Relaxed structures: Pm-3m CsBr(110) on F-43m InAs(110)

3 cells of CsBr(110) on 3 of InAs(110), with [1-11] along [1-1-2]; the film is strained by +0.8% and +0.8% in the plane and −0.5% along its normal. The learned potential PET-MAD placed the film on the substrate, for up to three pairs of terminations. DFT then relaxed up to 6 Å on each side of the interface, with the rest of the substrate held and the rest of the film rigid, and the same atoms of each slab alone.

The interface (33 As, 18 Br, 18 Cs and 33 In atoms), relaxed in r2SCAN+rVV10:
102
Lattice="4.3047 6.0877 0 -8.6093 6.0877 0 0 0 53.76" pbc="T T F"
As -2.147 1.722 6.741
As -6.452 7.81 6.741
As -2.147 7.81 6.741
In 0.003 0.433 7.473
In -4.302 6.521 7.473
In 0.003 6.521 7.473
In -2.143 3.034 9.052
In -6.447 9.122 9.052
In -2.143 9.122 9.052
As -4.296 4.554 9.175
As 0.009 4.554 9.175
As -4.296 10.642 9.175
In 0.003 0.021 11.327
As -2.148 1.553 11.268
In -4.301 6.109 11.327
In 0.003 6.109 11.327
As -6.453 7.641 11.268
As -2.148 7.641 11.268
In -2.152 3.044 13.444
In 2.152 3.044 13.444
As -4.305 4.566 13.444
As 0 4.566 13.444
In -2.152 9.132 13.444
As -4.305 10.653 13.444
In 0 0 15.596
As -2.152 1.522 15.596
In -4.305 6.088 15.596
In 0 6.088 15.596
As -6.457 7.61 15.596
As -2.152 7.61 15.596
In -2.152 3.044 17.749
In 2.152 3.044 17.749
As -4.305 4.566 17.749
As 0 4.566 17.749
In -2.152 9.132 17.749
As -4.305 10.653 17.749
In 0 0 19.901
As -2.152 1.522 19.901
In -4.305 6.088 19.901
In 0 6.088 19.901
As -6.457 7.61 19.901
As -2.152 7.61 19.901
In -2.152 3.044 22.053
In 2.152 3.044 22.053
As -4.305 4.566 22.053
As 0 4.566 22.053
In -2.152 9.132 22.053
As -4.305 10.653 22.053
In 0.002 0.045 24.157
As -2.165 1.541 24.218
In -4.312 6.107 24.164
In -0.004 6.069 24.235
As -2.15 7.619 24.209
As -6.453 7.663 24.239
As -4.307 4.492 26.269
As -4.296 10.681 26.304
In -2.126 2.998 26.434
In 2.14 3.093 26.438
As -0.026 4.602 26.442
In -2.185 9.098 26.409
In -4.309 6.512 27.874
In 0.058 0.469 28.015
In -0.082 6.405 28.405
As -2.136 1.672 28.713
As -6.395 7.827 28.722
As -2.251 7.856 28.713
Br -0.346 5.645 31.099
Cs 3.123 4.834 31.762
Cs -4.261 7.012 31.942
Cs -2.732 2.905 31.985
Br -1.94 10.005 32.073
Br 0.782 1.828 32.152
Br -3.342 5.01 34.906
Br 2.192 6.909 34.893
Br -4.876 9.002 34.947
Cs 0.168 3.887 34.955
Cs -7.052 5.936 34.971
Cs -1.29 8.047 34.989
Br 0.862 1.9 37.948
Cs -2.725 2.914 37.948
Cs 3.015 4.944 37.948
Br -0.573 5.958 37.948
Cs -4.16 6.973 37.948
Br -2.008 10.017 37.948
Cs 0.145 3.929 40.954
Br -3.442 4.944 40.954
Cs -7.03 5.958 40.954
Br 2.297 6.973 40.954
Cs -1.29 7.987 40.954
Br -4.877 9.002 40.954
Br 0.857 1.897 43.976
Cs -2.713 2.923 43.97
Cs 3.026 4.952 43.97
Br -0.578 5.955 43.976
Cs -4.148 6.981 43.97
Br -2.013 10.014 43.976
Cs 0.145 3.927 46.967
Br -3.445 4.939 46.979
Cs -7.029 5.956 46.967
Br 2.295 6.968 46.979
Cs -1.29 7.986 46.967
Br -4.879 8.997 46.979

The strained slab of Pm-3m CsBr(110) alone (18 Br and 18 Cs atoms), relaxed in r2SCAN+rVV10:
36
Lattice="4.3047 6.0877 0 -8.6093 6.0877 0 0 0 28.8" pbc="T T F"
Br 0.857 1.909 6.856
Cs -2.728 2.923 6.876
Cs 3.011 4.944 6.873
Br -0.577 5.962 6.862
Cs -4.161 6.985 6.882
Br -2.01 10.02 6.866
Cs 0.143 3.931 9.882
Br -3.447 4.948 9.874
Cs -7.032 5.963 9.889
Br 2.3 6.979 9.868
Cs -1.284 7.995 9.887
Br -4.879 9.008 9.871
Br 0.864 1.906 12.913
Cs -2.723 2.92 12.913
Cs 3.016 4.949 12.913
Br -0.571 5.964 12.913
Cs -4.158 6.979 12.913
Br -2.006 10.023 12.913
Cs 0.147 3.935 15.919
Br -3.44 4.949 15.919
Cs -7.028 5.964 15.919
Br 2.299 6.979 15.919
Cs -1.288 7.993 15.919
Br -4.875 9.008 15.919
Br 0.859 1.903 18.941
Cs -2.711 2.929 18.935
Cs 3.029 4.958 18.935
Br -0.576 5.961 18.941
Cs -4.146 6.987 18.935
Br -2.011 10.02 18.941
Cs 0.147 3.933 21.932
Br -3.443 4.945 21.944
Cs -7.027 5.962 21.932
Br 2.297 6.974 21.944
Cs -1.288 7.992 21.932
Br -4.877 9.003 21.944
